Relaxed structures: Fr2CsK3Br6

In Fr2CsK3Br6, every Br atom was replaced by Cl or I. Each began in the structure of Fr2CsK3Br6, and the atoms and the lattice relaxed within its symmetry.

Fr2CsK3Cl6 (C2/m), relaxed in PBEsol:
{"group": "C2/m", "cell": {"a": 8.055, "b": 13.951, "c": 8.185, "beta": 109.15}, "sites": [["Cl", "4i", 0.2363, 0, 0.7206], ["Cl", "8j", 0.2418, 0.3353, 0.7197], ["Cs", "2a", 0, 0, 0], ["Fr", "4g", 0, 0.3334, 0], ["K", "2d", 0, 0.5, 0.5], ["K", "4h", 0, 0.167, 0.5]]}

Fr2CsK3I6 (C2/m), relaxed in PBEsol:
{"group": "C2/m", "cell": {"a": 8.982, "b": 15.557, "c": 9.088, "beta": 109.24}, "sites": [["Cs", "2a", 0, 0, 0], ["Fr", "4g", 0, 0.3334, 0], ["I", "4i", 0.2374, 0, 0.7226], ["I", "8j", 0.2425, 0.335, 0.7222], ["K", "2d", 0, 0.5, 0.5], ["K", "4h", 0, 0.1673, 0.5]]}

Fr2CsK3Cl6 (C2/m), held on the lattice of Fr2CsK3Br6, relaxed in r2SCAN:
{"group": "C2/m", "cell": {"a": 8.514, "b": 14.744, "c": 8.701, "beta": 109.04}, "sites": [["Cl", "4i", 0.2375, 0, 0.7238], ["Cl", "8j", 0.2425, 0.3352, 0.7222], ["Cs", "2a", 0, 0, 0], ["Fr", "4g", 0, 0.3333, 0], ["K", "2d", 0, 0.5, 0.5], ["K", "4h", 0, 0.1664, 0.5]]}

Fr2CsK3Cl6 (C2/m), held on the lattice of Fr2CsK3Br6, relaxed in PBEsol:
{"group": "C2/m", "cell": {"a": 8.426, "b": 14.594, "c": 8.549, "beta": 109.18}, "sites": [["Cl", "4i", 0.2387, 0, 0.727], ["Cl", "8j", 0.2435, 0.3351, 0.7252], ["Cs", "2a", 0, 0, 0], ["Fr", "4g", 0, 0.3333, 0], ["K", "2d", 0, 0.5, 0.5], ["K", "4h", 0, 0.1661, 0.5]]}
